Relaxed structures from a DFT study of CH3 on N's site in free-standing monolayer h-BN

They can include metastable forms and reference structures, such as a clean host or a free molecule. Learned potentials proposed many of the starting structures, and made any amorphous part.

A slab (B81CH3N80, charge -2), relaxed in r2SCAN+rVV10:
165
Lattice="22.4948 0 0 -11.2474 19.4811 0 0 0 16" pbc="T T F"
H 0.863 1.948 6.137
C -0.067 1.41 6.286
B 0.002 0.037 6.829
B -1.218 2.152 6.842
B 20.005 0.006 7.124
N 19.986 1.438 7.096
N 9.988 18.755 7.082
B 18.771 2.15 7.22
N 18.757 3.603 7.246
N 11.25 16.607 7.21
B 9.997 17.346 7.193
N -9.999 18.794 7.236
N 7.489 18.754 7.228
N 17.494 1.437 7.292
B 16.259 2.158 7.335
N -1.221 3.59 7.26
N 16.253 3.604 7.341
B -2.452 4.298 7.305
B 17.522 4.316 7.316
B 9.999 13.001 7.344
N 7.495 14.43 7.336
N 9.998 14.437 7.3
N 12.498 14.44 7.324
B 6.248 15.155 7.342
B 8.748 15.165 7.3
B 11.249 15.181 7.275
N 6.242 16.591 7.319
N 8.742 16.595 7.264
B 4.999 17.316 7.338
B 7.499 17.323 7.269
B -10.001 17.373 7.272
N 4.993 18.755 7.332
B 6.255 19.478 7.283
B 12.497 -0.002 7.413
N 12.497 1.441 7.426
N 14.996 1.44 7.369
B 13.752 2.161 7.402
N 13.75 3.606 7.41
B 12.501 4.326 7.445
B 15.01 4.323 7.383
N -2.487 5.761 7.408
N 12.5 5.772 7.446
N 15.002 5.77 7.394
N 17.505 5.768 7.366
B -3.727 6.476 7.396
B -1.229 6.468 7.444
B 13.755 6.491 7.42
B 16.262 6.486 7.388
N -3.741 7.931 7.412
N -1.243 7.93 7.438
N 13.751 7.937 7.418
N 16.252 7.935 7.404
B -2.488 8.646 7.422
B -4.987 8.651 7.407
B 12.501 8.66 7.426
B 15.005 8.657 7.408
N -4.995 10.1 7.406
N -2.496 10.099 7.418
N 0.001 10.1 7.438
N 9.999 10.104 7.423
N 12.5 10.104 7.404
N 15 10.103 7.402
B -6.244 10.825 7.4
B -3.744 10.82 7.409
B -1.247 10.818 7.421
B 1.25 10.817 7.439
B 3.747 10.819 7.449
B 6.246 10.822 7.441
B 8.747 10.827 7.416
B 11.249 10.831 7.395
B 13.75 10.83 7.394
N -6.247 12.27 7.393
N -3.748 12.266 7.403
N -1.25 12.265 7.41
N 1.249 12.265 7.416
N 3.747 12.264 7.415
N 6.247 12.265 7.399
N 8.748 12.269 7.374
N 11.249 12.271 7.358
N 13.748 12.272 7.376
B -7.498 13.001 7.382
B -4.999 12.993 7.397
B -2.499 12.987 7.404
B -0.001 12.985 7.408
B 2.498 12.985 7.407
B 4.997 12.987 7.394
B 7.498 12.992 7.369
B 12.498 13.004 7.352
N -7.499 14.44 7.379
N -4.999 14.435 7.397
N -2.5 14.431 7.403
N -0.002 14.429 7.4
N 2.496 14.428 7.39
N 4.995 14.428 7.37
B -8.752 15.18 7.358
B -6.253 15.168 7.393
B -3.752 15.157 7.405
B -1.252 15.152 7.404
B 1.248 15.15 7.394
B 3.747 15.151 7.375
N -8.751 16.612 7.37
N -6.251 16.604 7.407
N -3.749 16.597 7.42
N -1.251 16.594 7.413
N 1.246 16.593 7.394
N 3.744 16.591 7.365
B -7.51 17.348 7.412
B -5.006 17.326 7.437
B -2.504 17.319 7.43
B -0.003 17.316 7.41
B 2.498 17.315 7.382
N -0.002 18.758 7.425
N 2.496 18.757 7.387
B 3.752 19.478 7.364
B 4.98 0.008 7.546
B 7.489 0.002 7.498
B 9.993 0 7.455
N 7.498 1.443 7.546
N 9.998 1.442 7.481
B 8.741 2.162 7.53
B 11.247 2.162 7.462
N 11.248 3.607 7.475
B 9.994 4.326 7.517
N 0.009 5.755 7.514
N 9.999 5.772 7.515
B 8.743 6.491 7.544
B 11.249 6.492 7.473
N 1.251 7.934 7.509
N 3.749 7.936 7.55
N 6.248 7.936 7.55
N 8.749 7.937 7.506
N 11.25 7.938 7.454
B 0.004 8.647 7.46
B 2.496 8.649 7.508
B 4.994 8.652 7.525
B 7.494 8.656 7.504
B 9.997 8.66 7.461
N 2.499 10.1 7.462
N 4.998 10.101 7.47
N 7.498 10.102 7.453
N -7.508 18.776 7.488
N -5 18.762 7.489
N -2.5 18.759 7.457
B 2.456 0.053 7.577
N 5.001 1.444 7.64
B 6.233 2.161 7.624
N 8.747 3.607 7.557
B 0.025 4.265 7.597
B 7.486 4.323 7.618
N 7.498 5.772 7.606
B 1.248 6.473 7.566
B 3.739 6.482 7.631
B 6.237 6.485 7.616
N 6.247 3.606 7.685
N 2.501 5.773 7.653
N 4.997 5.77 7.687
B 4.972 4.313 7.768
B 3.721 2.135 7.864
N 3.746 3.604 7.912
B 2.461 4.318 7.872
N 2.518 1.412 8.002
N 1.234 3.637 8.013
B 1.418 2.256 8.755
H 0.384 1.659 8.946
H 1.916 2.538 9.863

A slab (B81CH3N80, charge -2), relaxed in HSE06:
165
Lattice="22.4557 0 0 -11.2278 19.4472 0 0 0 16" pbc="T T F"
B 0 12.961 6.641
N 0 14.404 6.628
B -1.248 15.125 6.641
B 1.248 15.125 6.641
B 9.978 0 6.723
B 12.478 0 6.722
N -2.493 10.079 6.723
N 0 10.078 6.712
N 2.493 10.079 6.724
B -3.738 10.798 6.718
B -1.246 10.795 6.693
B 1.246 10.795 6.693
B 3.738 10.798 6.72
N -6.237 12.247 6.74
N -3.742 12.244 6.685
N -1.247 12.242 6.652
N 1.247 12.242 6.652
N 3.742 12.244 6.687
N 6.237 12.247 6.742
B -4.99 12.968 6.711
B -2.495 12.962 6.66
B 2.495 12.962 6.661
B 4.99 12.968 6.713
N -4.991 14.408 6.714
N -2.495 14.405 6.651
N 2.495 14.405 6.651
N 4.991 14.408 6.715
B -3.745 15.129 6.689
B 3.745 15.129 6.689
N -3.743 16.567 6.709
N -1.248 16.565 6.653
N 1.248 16.565 6.653
N 3.743 16.567 6.709
B -2.498 17.288 6.693
B 0 17.286 6.663
B 2.498 17.288 6.693
N -2.495 18.726 6.725
N 0 18.726 6.69
N 2.495 18.726 6.725
B 7.478 0.001 6.798
B 14.977 0.001 6.798
N 7.487 1.439 6.84
N 9.98 1.439 6.759
N 12.475 1.439 6.759
N 14.969 1.439 6.84
B 8.727 2.158 6.813
B 11.228 2.159 6.771
B 13.728 2.158 6.812
N 8.732 3.6 6.841
N 11.228 3.6 6.8
N 13.724 3.6 6.84
B 9.977 4.318 6.823
B 12.479 4.318 6.822
N 9.98 5.762 6.831
N 12.476 5.762 6.831
B 8.726 6.479 6.847
B 11.228 6.481 6.825
B 13.729 6.479 6.846
N -3.739 7.918 6.84
N -1.245 7.914 6.837
N 1.245 7.914 6.838
N 3.739 7.918 6.841
N 6.234 7.921 6.838
N 8.731 7.923 6.825
N 11.228 7.924 6.817
N 13.725 7.923 6.823
N 16.221 7.921 6.836
B -4.981 8.635 6.808
B -2.487 8.628 6.798
B 0 8.627 6.793
B 2.487 8.628 6.799
B 4.981 8.635 6.81
B 7.478 8.641 6.814
B 9.978 8.644 6.813
B 12.478 8.644 6.812
B 14.977 8.641 6.812
N -4.988 10.082 6.752
N 4.988 10.082 6.754
N 7.484 10.085 6.784
N 9.98 10.087 6.802
N 12.476 10.087 6.801
N 14.972 10.085 6.782
B -6.234 10.804 6.757
B 6.234 10.804 6.759
B 8.73 10.809 6.792
B 11.228 10.811 6.806
B 13.725 10.809 6.791
N 8.732 12.249 6.796
N 13.723 12.249 6.795
N 11.228 12.25 6.82
B -7.485 12.974 6.777
B 7.485 12.974 6.779
B 9.98 12.978 6.83
B 12.475 12.978 6.829
N -7.486 14.411 6.802
N 7.486 14.411 6.803
B -6.241 15.137 6.776
B 6.241 15.137 6.777
N -6.239 16.572 6.818
N 6.239 16.572 6.818
B -4.995 17.293 6.786
B 4.995 17.293 6.786
N -4.99 18.727 6.835
N 4.99 18.727 6.834
B 6.228 2.157 6.95
B 16.228 2.157 6.949
B 7.474 4.316 6.903
B 14.982 4.316 6.902
N 7.483 5.761 6.888
N 14.972 5.761 6.887
B 6.224 6.473 6.902
B 16.231 6.473 6.901
N 9.98 14.413 6.878
N 12.475 14.413 6.878
B -8.735 15.145 6.88
B 8.735 15.145 6.88
B 11.228 15.149 6.933
B -7.491 17.307 6.938
B 7.491 17.307 6.938
B 4.98 0.006 6.97
B 17.475 0.006 6.969
N 4.999 1.438 7.031
N 17.456 1.438 7.03
N 6.238 3.599 6.981
N 16.218 3.599 6.979
N -2.493 5.758 7.036
N 2.493 5.758 7.037
N 4.988 5.759 6.981
N 17.468 5.759 6.98
B -3.726 6.466 6.951
B -1.237 6.457 6.98
B 1.237 6.457 6.981
B 3.726 6.466 6.952
N -8.733 16.573 6.963
N 8.733 16.573 6.964
N 11.228 16.573 7.049
N -7.485 18.732 7.036
N 7.485 18.732 7.036
B 4.969 4.308 7.079
B 17.487 4.308 7.078
N 0 5.749 7.069
B -9.981 17.316 7.106
B 9.981 17.316 7.106
B 2.494 0.034 7.3
B 19.961 0.034 7.299
B 3.734 2.143 7.277
B 18.722 2.143 7.276
N 3.751 3.601 7.261
N 18.705 3.602 7.26
B -2.462 4.306 7.284
B 2.462 4.306 7.285
N -9.979 18.721 7.316
N 9.979 18.721 7.316
B 0 4.286 7.382
N 2.546 1.426 7.51
N 19.909 1.426 7.509
N -1.259 3.63 7.535
N 1.259 3.63 7.535
B 0 0.004 7.584
B 1.381 2.221 8.219
B 21.075 2.221 8.219
C 0 1.376 8.272
H 0 0.958 9.301
H 1.806 2.452 9.372
H 20.65 2.451 9.371

A slab (B81CH3N80), relaxed in r2SCAN+rVV10:
165
Lattice="22.4948 0 0 -11.2474 19.4811 0 0 0 16" pbc="T T F"
N 9.997 1.445 6.248
B 11.246 2.167 6.243
N 8.748 3.61 6.249
N 11.246 3.61 6.234
B 9.997 4.332 6.234
B 12.495 4.332 6.238
N 9.997 5.775 6.226
N 12.495 5.775 6.229
B 8.747 6.497 6.232
B 11.246 6.496 6.222
B 13.744 6.497 6.237
N 6.248 7.94 6.249
N 8.747 7.939 6.225
N 11.246 7.939 6.219
N 13.745 7.939 6.229
B 7.497 8.661 6.234
B 9.996 8.661 6.222
B 12.495 8.66 6.223
B 14.994 8.661 6.238
N 4.997 10.105 6.248
N 7.497 10.104 6.233
N 9.996 10.103 6.227
N 12.496 10.103 6.228
N 14.995 10.104 6.235
B -6.25 10.825 6.243
B 6.247 10.825 6.242
B 8.746 10.824 6.236
B 11.246 10.824 6.235
B 13.745 10.824 6.237
N -6.249 12.268 6.249
N -3.75 12.268 6.25
N 3.747 12.269 6.25
N 6.246 12.268 6.25
N -0.002 14.433 6.247
B 7.497 0.002 6.292
B 9.996 0.002 6.254
B 12.496 0.002 6.256
B 14.995 0.002 6.3
N 7.5 1.445 6.287
N 12.495 1.445 6.251
N 14.992 1.445 6.296
B 6.252 2.168 6.321
B 8.748 2.167 6.259
B 13.743 2.167 6.266
B 16.239 2.168 6.334
N 6.251 3.611 6.305
N 13.744 3.61 6.256
N 16.241 3.611 6.319
B 5.002 4.334 6.338
B 7.499 4.332 6.266
B 14.993 4.332 6.275
N 5 5.777 6.305
N 7.498 5.775 6.251
N 14.993 5.775 6.259
N 17.491 5.777 6.318
B -3.754 6.5 6.333
B 3.751 6.5 6.322
B 6.249 6.498 6.266
B 16.243 6.498 6.275
N -3.752 7.942 6.294
N -1.251 7.939 6.333
N 1.248 7.939 6.33
N 3.749 7.942 6.287
N 16.244 7.94 6.255
B -5.002 8.662 6.265
B -2.501 8.661 6.298
B -0.002 8.661 6.315
B 2.498 8.661 6.294
B 4.998 8.662 6.259
N -5 10.105 6.251
N -2.501 10.104 6.27
N -0.002 10.104 6.28
N 2.498 10.104 6.267
B -3.751 10.825 6.256
B -1.251 10.825 6.267
B 1.248 10.825 6.266
B 3.747 10.826 6.254
N -1.251 12.268 6.253
N 1.248 12.268 6.253
N 8.746 12.267 6.253
N 11.246 12.266 6.257
N 13.746 12.267 6.253
B -7.499 12.988 6.262
B -5 12.99 6.254
B -2.501 12.99 6.251
B -0.002 12.99 6.251
B 2.498 12.99 6.251
B 4.997 12.99 6.255
B 7.496 12.988 6.264
B 9.996 12.987 6.273
B 12.496 12.987 6.272
N -7.498 14.43 6.291
N -5 14.433 6.268
N -2.501 14.433 6.252
N 2.498 14.433 6.254
N 4.997 14.433 6.271
N 7.495 14.43 6.294
N 9.995 14.429 6.315
N 12.496 14.429 6.313
B -8.748 15.149 6.328
B 8.745 15.149 6.331
B -6.25 15.154 6.294
B -3.751 15.154 6.265
B -1.251 15.154 6.25
B 1.248 15.154 6.251
B 3.748 15.155 6.268
B 6.247 15.154 6.299
N -6.25 16.597 6.328
N -3.751 16.597 6.277
N -1.251 16.597 6.252
N 1.248 16.597 6.254
N 3.748 16.598 6.282
N 6.247 16.598 6.335
B -5 17.319 6.311
B -2.501 17.319 6.265
B -0.002 17.319 6.251
B 2.498 17.319 6.269
B 4.997 17.319 6.318
N -5.001 18.762 6.326
N -2.501 18.762 6.267
N -0.001 18.762 6.25
N 2.498 18.762 6.271
N 4.997 18.762 6.336
B 4.998 0.003 6.385
B 17.493 0.003 6.398
N 5.006 1.446 6.381
N 17.486 1.446 6.396
N 3.756 3.615 6.416
N 18.736 3.615 6.438
B 17.489 4.335 6.355
N -2.506 5.782 6.394
N 2.503 5.782 6.383
B -1.252 6.497 6.395
B 1.249 6.497 6.39
B 11.246 15.148 6.351
N -8.746 16.589 6.387
N 8.743 16.589 6.393
N 11.246 16.587 6.433
B -7.5 17.318 6.388
B 7.497 17.318 6.397
N -7.501 18.762 6.445
B 3.762 2.171 6.456
B 18.729 2.171 6.475
B 2.509 4.343 6.458
B 19.983 4.343 6.474
N -0.001 5.774 6.452
B 9.992 17.304 6.471
B 12.5 17.304 6.467
N 7.498 18.762 6.457
B 2.499 0.002 6.561
B 19.993 0.002 6.574
N 2.52 1.453 6.59
N 19.971 1.453 6.61
N -1.269 3.627 6.608
N 1.267 3.626 6.599
B -0.002 4.333 6.57
N -9.994 18.738 6.601
N 9.991 18.738 6.607
B 1.297 2.194 6.764
B 21.196 2.195 6.775
B 11.247 19.428 6.771
C 0.001 1.446 7.14
H 0.007 1.447 8.249
H 2.495 3.282 9.371
H 2.922 2.833 9.781

A slab (B81CH3N80), relaxed in HSE06:
165
Lattice="22.4557 0 0 -11.2278 19.4472 0 0 0 16" pbc="T T F"
N 10.007 1.429 5.938
N 12.5 1.429 5.936
B 11.253 2.15 5.93
N 8.76 3.59 5.942
N 11.253 3.59 5.92
N 13.747 3.59 5.939
B 10.007 4.311 5.923
B 12.5 4.311 5.921
N 7.512 5.752 5.944
N 10.006 5.751 5.913
N 12.501 5.751 5.912
N 14.994 5.752 5.941
B 8.759 6.472 5.921
B 11.253 6.471 5.907
B 13.748 6.472 5.919
N 6.264 7.913 5.941
N 8.759 7.912 5.913
N 11.253 7.912 5.903
N 13.748 7.912 5.911
N 16.243 7.913 5.938
B -4.966 8.634 5.949
B 7.511 8.632 5.922
B 10.006 8.632 5.907
B 12.501 8.632 5.907
B 14.995 8.632 5.921
N -4.965 10.073 5.935
N 5.016 10.073 5.936
N 7.511 10.073 5.92
N 10.006 10.072 5.913
N 12.501 10.072 5.912
N 14.996 10.073 5.919
B -6.212 10.793 5.928
B -3.717 10.793 5.941
B 3.768 10.793 5.942
B 6.263 10.793 5.929
B 8.758 10.792 5.922
B 11.253 10.792 5.921
B 13.749 10.792 5.922
N -6.211 12.233 5.937
N -3.717 12.234 5.936
N -1.222 12.233 5.939
N 1.273 12.233 5.939
N 3.768 12.234 5.936
N 6.263 12.233 5.936
N 8.758 12.232 5.94
N 11.253 12.232 5.944
N 13.749 12.232 5.941
B -4.964 12.954 5.942
B -2.469 12.954 5.938
B 0.026 12.954 5.936
B 2.52 12.954 5.937
B 5.015 12.954 5.942
N -2.47 14.394 5.94
N 0.026 14.394 5.933
N 2.521 14.394 5.939
B -1.222 15.114 5.937
B 1.273 15.114 5.937
N -1.222 16.555 5.94
N 1.273 16.555 5.94
B 0.026 17.275 5.938
N 0.026 18.715 5.937
B -1.222 19.436 5.943
B 1.273 19.436 5.942
N 7.514 1.429 5.984
N 14.993 1.429 5.981
B 8.76 2.15 5.953
B 13.747 2.15 5.95
B 6.269 2.151 6.023
B 16.238 2.151 6.02
N 6.267 3.591 6.006
N 16.24 3.591 6.003
B 5.021 4.314 6.044
B 7.513 4.311 5.962
B 14.994 4.311 5.958
B 17.486 4.314 6.04
N 5.019 5.754 6.005
N 17.488 5.754 6.002
B -3.721 6.476 6.018
B 3.772 6.476 6.021
B 6.265 6.473 5.961
B 16.242 6.473 5.958
N -3.719 7.915 5.979
N -1.222 7.912 6.02
N 1.273 7.912 6.021
N 3.77 7.915 5.981
B -2.47 8.632 5.984
B 0.026 8.632 6.004
B 2.521 8.632 5.985
B 5.017 8.634 5.951
N -2.469 10.073 5.955
N 0.026 10.072 5.967
N 2.52 10.073 5.956
B -1.222 10.793 5.953
B 1.273 10.793 5.953
B -7.459 12.952 5.951
B 7.51 12.952 5.951
B 10.006 12.951 5.961
B 12.501 12.951 5.961
N -7.458 14.391 5.983
N -4.964 14.394 5.958
N 5.015 14.394 5.957
N 7.509 14.391 5.982
N 10.005 14.39 6.006
N 12.502 14.39 6.006
B -8.705 15.109 6.023
B -6.212 15.114 5.988
B -3.717 15.115 5.956
B 3.768 15.115 5.954
B 6.263 15.114 5.986
B 8.756 15.109 6.022
B 11.253 15.108 6.044
N -6.212 16.555 6.025
N -3.717 16.555 5.97
N 3.768 16.555 5.968
N 6.263 16.555 6.023
B -4.965 17.275 6.008
B -2.47 17.275 5.956
B 2.521 17.275 5.954
B 5.016 17.275 6.005
N -4.965 18.716 6.026
N -2.47 18.715 5.959
N 2.521 18.715 5.957
N 5.016 18.716 6.022
B -3.717 19.436 5.988
B 3.768 19.436 5.985
N 5.025 1.43 6.087
N 17.482 1.43 6.084
N 3.777 3.595 6.128
N 18.73 3.595 6.125
N -2.475 5.758 6.081
N 0.026 5.75 6.145
N 2.526 5.758 6.084
B -1.223 6.472 6.084
B 1.274 6.472 6.085
N -8.703 16.547 6.087
N 8.754 16.547 6.086
N 11.253 16.545 6.13
B -7.459 17.274 6.089
B 7.511 17.274 6.087
N 7.512 18.716 6.148
B -6.211 19.436 6.089
B 6.262 19.436 6.086
B 3.784 2.154 6.167
B 18.723 2.154 6.164
B -2.481 4.322 6.162
B 2.532 4.322 6.165
B -9.95 17.26 6.168
B 10.001 17.26 6.167
N -7.46 18.716 6.15
N 2.544 1.437 6.303
N 19.962 1.437 6.301
N -1.24 3.607 6.298
N 1.292 3.607 6.303
B 0.025 4.312 6.264
N -9.95 18.691 6.305
N 10 18.691 6.304
B -8.706 19.435 6.269
B 8.757 19.435 6.267
B 1.322 2.178 6.468
B 21.184 2.178 6.467
B 11.253 19.379 6.47
C 0.025 1.43 6.839
H 0.025 1.434 7.947
H 0.806 4.025 9.436
H 0.487 3.898 10.097

A slab (B81CH3N80, charge +2), relaxed in HSE06:
165
Lattice="22.4557 0 0 -11.2278 19.4472 0 0 0 16" pbc="T T F"
H 20.378 1.624 6.479
N 19.998 1.457 7.414
N 12.475 5.763 7.443
N 14.971 5.764 7.438
B 11.228 6.484 7.446
B 13.721 6.483 7.433
B 16.212 6.489 7.44
N 11.228 7.922 7.434
N 13.723 7.923 7.422
N 16.219 7.926 7.427
B -4.991 8.647 7.436
B 9.981 8.64 7.441
B 12.473 8.643 7.424
B 14.97 8.647 7.421
N -4.989 10.086 7.432
N 9.981 10.08 7.436
N 12.476 10.082 7.423
N 14.972 10.084 7.421
B -6.239 10.806 7.428
B -3.742 10.809 7.444
B 8.732 10.801 7.445
B 11.229 10.802 7.432
B 13.724 10.802 7.426
N -6.236 12.245 7.44
N -3.741 12.247 7.449
N 8.733 12.24 7.449
N 11.229 12.24 7.442
N 13.725 12.242 7.439
B 7.486 0.003 7.548
B 9.982 0 7.505
B 12.476 0.002 7.491
B 14.973 0.003 7.497
N 9.981 1.441 7.503
N 12.477 1.442 7.486
N 14.973 1.444 7.494
N 17.469 1.447 7.509
B 8.732 2.161 7.52
B 11.229 2.163 7.487
B 13.721 2.163 7.481
B 16.208 2.169 7.496
B 18.679 2.186 7.491
N 8.733 3.602 7.51
N 11.228 3.602 7.474
N 13.723 3.603 7.464
N 16.218 3.606 7.471
N 18.714 3.609 7.515
B 7.488 4.324 7.531
B 9.981 4.321 7.482
B 12.472 4.323 7.459
B 14.966 4.327 7.456
B 17.457 4.331 7.481
N -2.496 5.771 7.538
N 7.485 5.762 7.508
N 9.98 5.762 7.466
N 17.466 5.768 7.463
B -3.746 6.494 7.478
B 6.241 6.481 7.522
B 8.732 6.482 7.476
N -3.742 7.928 7.456
N -1.246 7.925 7.524
N 3.743 7.924 7.533
N 6.238 7.922 7.495
N 8.733 7.921 7.459
B -2.498 8.649 7.476
B 2.498 8.645 7.525
B 4.99 8.645 7.501
B 7.488 8.643 7.468
B 0.005 8.65 7.523
N -2.494 10.085 7.458
N 0.002 10.086 7.489
N 2.496 10.085 7.494
N 4.99 10.083 7.479
N 7.485 10.081 7.456
B -1.245 10.806 7.47
B 1.248 10.808 7.485
B 3.746 10.806 7.481
B 6.239 10.801 7.464
N -1.246 12.246 7.464
N 1.249 12.246 7.473
N 3.744 12.245 7.472
N 6.238 12.241 7.462
B -7.483 12.966 7.451
B -4.989 12.966 7.453
B -2.496 12.968 7.46
B 0.003 12.969 7.47
B 2.498 12.965 7.473
B 4.99 12.964 7.47
B 7.487 12.959 7.461
B 9.982 12.956 7.454
B 12.475 12.96 7.452
N -7.483 14.404 7.481
N -4.989 14.407 7.475
N -2.494 14.407 7.472
N 0.002 14.407 7.473
N 2.497 14.407 7.476
N 4.991 14.404 7.477
N 7.485 14.399 7.475
N 9.982 14.397 7.478
N 12.478 14.4 7.484
B -8.73 15.119 7.505
B -6.239 15.127 7.497
B -3.741 15.129 7.485
B -1.245 15.126 7.478
B 1.248 15.128 7.478
B 3.746 15.127 7.481
B 6.239 15.118 7.486
B 8.733 15.111 7.489
B 11.23 15.114 7.507
N -6.238 16.568 7.54
N -3.743 16.568 7.509
N -1.246 16.568 7.49
N 1.251 16.569 7.484
N 3.747 16.568 7.489
N 6.241 16.563 7.505
N 8.733 16.554 7.523
B -4.99 17.286 7.542
B -2.496 17.288 7.506
B 0.003 17.29 7.49
B 2.498 17.287 7.489
B 4.992 17.284 7.5
B 7.489 17.269 7.53
N -2.495 18.728 7.519
N 0.003 18.729 7.494
N 2.5 18.729 7.492
N 4.999 18.731 7.503
N 7.495 18.724 7.544
B 6.239 19.444 7.515
B 4.988 0.001 7.632
N 7.486 1.442 7.551
B 6.242 2.161 7.591
N 6.239 3.603 7.578
B -2.498 4.344 7.623
B 4.992 4.323 7.611
N 2.496 5.767 7.638
N 4.99 5.763 7.57
B -1.243 6.49 7.585
B 1.247 6.49 7.624
B 3.748 6.489 7.579
N 1.248 7.925 7.553
N -8.73 16.561 7.558
N 11.23 16.553 7.571
B -7.485 17.287 7.588
B 9.983 17.257 7.587
B 12.478 17.272 7.619
N -4.992 18.729 7.572
B 8.744 19.396 7.581
N 4.993 1.443 7.65
B 3.753 2.166 7.726
N 3.745 3.606 7.692
B 2.504 4.328 7.721
N 0 5.767 7.679
N -7.49 18.729 7.666
N 9.98 18.702 7.684
N 2.505 1.448 7.834
B -0.001 4.338 7.837
N -9.981 18.706 7.775
B -8.733 19.444 7.776
N -1.267 3.633 7.885
N 1.253 3.615 7.866
B 11.225 19.395 7.941
B 1.278 2.179 8.023
B 21.09 2.213 8.359
C 0.004 1.408 8.456
H 0.241 1.225 9.521
H 20.572 2.234 9.489

A slab (B81CH3N80, charge +1, net moment 1 μB), relaxed in HSE06:
165
Lattice="22.4557 0 0 -11.2278 19.4472 0 0 0 16" pbc="T T F"
H 0.404 1.674 6.255
B 1.312 2.198 6.83
N 2.5 1.442 7.125
N 1.252 3.606 7.124
B 3.75 2.164 7.205
N 3.748 3.604 7.187
B 2.501 4.326 7.206
B 4.994 4.324 7.244
B 4.982 0.003 7.327
B 7.482 0.002 7.348
N 4.992 1.443 7.286
N 7.486 1.442 7.328
B 6.241 2.162 7.294
B 8.733 2.161 7.346
N 6.241 3.603 7.275
N 8.735 3.602 7.338
B 7.488 4.324 7.309
N 2.498 5.762 7.289
N 4.993 5.764 7.278
N 7.488 5.764 7.32
B 1.246 6.474 7.33
B 3.746 6.484 7.299
B 6.242 6.484 7.313
N 3.744 7.923 7.335
N 6.24 7.924 7.345
N -4.997 18.73 7.349
B 2.477 0.016 7.385
B 9.979 -0.001 7.391
N 9.98 1.441 7.379
N 12.475 1.44 7.443
B 11.228 2.162 7.406
N 11.23 3.601 7.4
B 0.005 4.298 7.384
B 9.984 4.322 7.37
B 12.476 4.321 7.43
N 0.003 5.744 7.379
N 9.983 5.763 7.374
N 12.478 5.762 7.428
B -1.241 6.469 7.432
B 8.735 6.483 7.356
B 11.23 6.484 7.406
B 13.727 6.482 7.449
N -1.245 7.912 7.418
N 1.247 7.916 7.353
N 8.735 7.924 7.378
N 11.23 7.924 7.417
N 13.725 7.923 7.448
B -2.493 8.635 7.432
B 0 8.638 7.389
B 2.495 8.639 7.355
B 4.99 8.643 7.354
B 7.487 8.646 7.377
B 9.983 8.644 7.41
B 12.477 8.644 7.439
N -4.989 10.081 7.444
N -2.495 10.078 7.425
N -0.001 10.078 7.399
N 2.494 10.08 7.383
N 4.99 10.084 7.389
N 7.486 10.085 7.411
N 9.982 10.086 7.436
B -6.238 10.804 7.449
B -3.742 10.802 7.434
B -1.247 10.799 7.415
B 1.245 10.8 7.399
B 3.742 10.803 7.4
B 6.239 10.803 7.417
B 8.733 10.805 7.441
N -6.24 12.247 7.447
N -3.745 12.243 7.43
N -1.249 12.242 7.419
N 1.246 12.242 7.418
N 3.741 12.243 7.431
B -4.991 12.966 7.435
B -2.498 12.963 7.422
B -0.002 12.964 7.422
B 2.494 12.962 7.435
N -4.995 14.408 7.426
N -2.498 14.405 7.418
N -0.003 14.404 7.429
B -6.244 15.131 7.434
B -3.746 15.128 7.414
B -1.25 15.124 7.42
B 1.244 15.123 7.447
N -6.246 16.574 7.419
N -3.748 16.568 7.396
N -1.251 16.566 7.413
B -7.494 17.298 7.435
B -4.995 17.289 7.387
B -2.5 17.286 7.394
B -0.003 17.287 7.43
N -7.5 18.738 7.379
N -2.498 18.728 7.376
N -0.002 18.726 7.423
B 12.473 -0.001 7.451
B 14.969 0 7.527
N 14.969 1.439 7.519
B 13.723 2.159 7.475
N 13.725 3.6 7.464
N 16.221 3.599 7.532
B 14.973 4.321 7.489
B 17.472 4.317 7.548
N -2.488 5.746 7.477
N 14.973 5.761 7.473
N 17.47 5.757 7.5
B -3.736 6.474 7.475
B 16.221 6.479 7.477
N -3.739 7.915 7.45
N 16.221 7.92 7.46
B -4.986 8.638 7.452
B 14.973 8.644 7.454
N 12.477 10.085 7.452
N 14.971 10.084 7.454
B 11.229 10.807 7.457
B 13.725 10.806 7.458
N 6.237 12.244 7.455
N 8.733 12.246 7.477
N 11.228 12.247 7.484
N 13.722 12.248 7.467
B -7.487 12.971 7.457
B 4.988 12.963 7.46
B 7.484 12.966 7.487
B 9.981 12.967 7.501
B 12.474 12.969 7.487
N -7.49 14.413 7.455
N 2.493 14.404 7.458
N 4.988 14.404 7.496
N 7.483 14.404 7.53
N 9.98 14.408 7.545
N 12.474 14.411 7.51
B -8.737 15.135 7.482
B 3.74 15.125 7.489
B 6.237 15.124 7.535
N -8.743 16.58 7.483
N 1.245 16.565 7.454
N 3.74 16.565 7.513
B 2.493 17.284 7.486
N 2.493 18.726 7.488
N 17.461 1.438 7.616
B 16.215 2.158 7.553
N 18.718 3.597 7.615
B -2.482 4.305 7.575
B 8.729 15.124 7.565
B 11.227 15.132 7.559
N 6.235 16.565 7.579
N 8.728 16.563 7.625
N 11.227 16.572 7.625
B -9.988 17.305 7.582
B 4.986 17.284 7.558
B 7.482 17.286 7.639
N 4.989 18.725 7.574
B 6.236 19.445 7.635
B 18.707 2.159 7.68
N -1.226 3.578 7.66
B 9.976 17.282 7.688
N 7.484 18.726 7.704
N -9.99 18.757 7.663
B 8.727 19.444 7.831
N 19.944 1.446 7.853
N 9.976 18.71 7.857
B 21.177 2.18 8.053
B 11.229 19.411 8.056
C -0.142 1.36 8.773
H 0.777 1.891 9.004
H -0.592 1.101 9.745
